Relaxed structures: Bi(0001) on SrHfO3(001) (orthorhombic perovskite structure)

The metal film is strained to fit the substrate, and the learned potential PET-MAD placed it. DFT then relaxed the substrate's upper half and the film's two nearest planes, with the rest of the film rigid.

The substrate's slab alone (24 Hf, 72 O and 24 Sr atoms), relaxed in r2SCAN+rVV10:
120
Lattice="0 8.1393 0 -17.3432 0 0 0 0 33.9014" pbc="T T F"
O -13.461 4.115 5.5
O -7.68 4.115 5.5
O -1.899 4.115 5.5
O -13.461 8.093 5.5
O -7.68 8.093 5.5
O -1.899 8.093 5.5
O -17.142 2.034 6.038
O -11.361 2.034 6.038
O -5.58 2.034 6.038
Sr -14.594 2.035 6.189
Sr -8.813 2.035 6.189
Sr -3.032 2.035 6.189
Sr -14.612 6.104 6.349
Sr -8.831 6.104 6.349
Sr -3.05 6.104 6.349
Hf -11.804 0.048 6.476
Hf -6.022 0.048 6.476
Hf -0.241 0.048 6.476
Hf -11.804 4.021 6.476
Hf -6.023 4.021 6.476
Hf -0.242 4.021 6.476
O -17.198 6.104 6.472
O -11.417 6.104 6.472
O -5.636 6.104 6.472
O -15.688 0.17 7.608
O -9.907 0.17 7.608
O -4.126 0.17 7.608
O -15.688 3.899 7.608
O -9.907 3.899 7.608
O -4.126 3.899 7.608
O -12.7 0.25 8.194
O -6.919 0.25 8.194
O -1.138 0.25 8.194
O -12.7 3.819 8.194
O -6.919 3.819 8.194
O -1.138 3.819 8.194
O -14.297 6.104 8.876
O -8.516 6.104 8.876
O -2.735 6.104 8.876
Sr -17.182 2.034 9.342
Sr -11.401 2.034 9.342
Sr -5.62 2.034 9.342
Hf -14.508 4.086 9.261
Hf -8.727 4.086 9.261
Hf -2.946 4.086 9.261
Sr -11.713 6.104 9.323
Sr -5.932 6.104 9.323
Sr -0.151 6.104 9.323
Hf -14.508 8.123 9.261
Hf -8.727 8.123 9.261
Hf -2.946 8.123 9.261
O -14.553 2.035 9.633
O -8.773 2.035 9.633
O -2.991 2.035 9.633
O -16.086 4.371 10.546
O -10.305 4.371 10.546
O -4.524 4.371 10.546
O -16.086 7.838 10.546
O -10.305 7.838 10.546
O -4.524 7.838 10.546
O -13.205 4.354 10.942
O -7.424 4.354 10.942
O -1.643 4.354 10.942
O -13.205 7.855 10.942
O -7.424 7.855 10.942
O -1.643 7.855 10.942
O -11.651 2.035 11.835
O -5.87 2.035 11.835
O -0.089 2.035 11.835
Sr -14.289 2.035 12.122
Sr -8.508 2.035 12.122
Sr -2.727 2.035 12.122
Sr -14.604 6.104 12.148
Sr -8.823 6.104 12.148
Sr -3.042 6.104 12.148
Hf -11.614 4.083 12.213
Hf -5.833 4.083 12.213
Hf -0.052 4.083 12.213
Hf -11.614 8.126 12.213
Hf -5.833 8.126 12.213
Hf -0.052 8.126 12.213
O -17.189 6.104 12.589
O -11.408 6.104 12.589
O -5.627 6.104 12.589
O -15.582 0.246 13.274
O -9.801 0.246 13.274
O -4.02 0.246 13.274
O -15.582 3.824 13.274
O -9.801 3.824 13.274
O -4.02 3.824 13.274
O -12.784 0.173 13.871
O -7.003 0.173 13.871
O -1.222 0.173 13.871
O -12.784 3.896 13.871
O -7.003 3.896 13.871
O -1.222 3.896 13.871
Hf -14.687 0.048 14.992
Hf -8.906 0.048 14.992
Hf -3.125 0.048 14.992
Hf -14.687 4.021 14.993
Hf -8.906 4.021 14.993
Hf -3.125 4.021 14.993
O -14.301 6.104 14.992
O -8.52 6.104 14.992
O -2.739 6.104 14.992
Sr -11.714 6.104 15.121
Sr -5.933 6.104 15.121
Sr -0.152 6.104 15.121
Sr -11.699 2.035 15.298
Sr -5.918 2.035 15.298
Sr -0.137 2.035 15.298
O -14.248 2.035 15.433
O -8.467 2.035 15.433
O -2.686 2.035 15.433
O -16.342 4.117 15.972
O -10.561 4.117 15.973
O -4.779 4.117 15.973
O -16.342 8.092 15.972
O -10.561 8.092 15.972
O -4.78 8.092 15.972

The strained film alone (48 Bi atoms), relaxed in r2SCAN+rVV10:
48
Lattice="0 8.1393 0 -17.3432 0 0 0 0 33.9014" pbc="T T F"
Bi -15.831 3.643 18.144
Bi -11.495 3.643 18.144
Bi -7.159 3.643 18.144
Bi -2.823 3.643 18.144
Bi -13.663 7.712 18.144
Bi -9.327 7.712 18.144
Bi -4.991 7.712 18.144
Bi -0.655 7.712 18.144
Bi -15.831 0.979 19.757
Bi -11.495 0.979 19.757
Bi -7.159 0.979 19.757
Bi -2.823 0.979 19.757
Bi -13.663 5.048 19.757
Bi -9.327 5.048 19.757
Bi -4.991 5.048 19.757
Bi -0.656 5.049 19.757
Bi -13.662 2.55 22.264
Bi -9.326 2.55 22.264
Bi -4.991 2.55 22.264
Bi -0.655 2.55 22.264
Bi -15.83 6.619 22.264
Bi -11.494 6.619 22.264
Bi -7.158 6.619 22.264
Bi -2.823 6.619 22.264
Bi -15.83 3.906 23.877
Bi -11.494 3.906 23.877
Bi -7.158 3.906 23.877
Bi -2.823 3.906 23.877
Bi -13.662 7.976 23.877
Bi -9.326 7.976 23.877
Bi -4.991 7.976 23.877
Bi -0.655 7.976 23.877
Bi -15.83 1.193 26.275
Bi -11.494 1.193 26.275
Bi -7.158 1.193 26.275
Bi -2.823 1.193 26.275
Bi -13.662 5.263 26.275
Bi -9.326 5.263 26.275
Bi -4.991 5.263 26.275
Bi -0.655 5.263 26.275
Bi -13.662 2.55 27.888
Bi -9.326 2.55 27.888
Bi -4.991 2.55 27.888
Bi -0.655 2.55 27.888
Bi -15.83 6.619 27.888
Bi -11.494 6.619 27.888
Bi -7.158 6.619 27.888
Bi -2.823 6.619 27.888
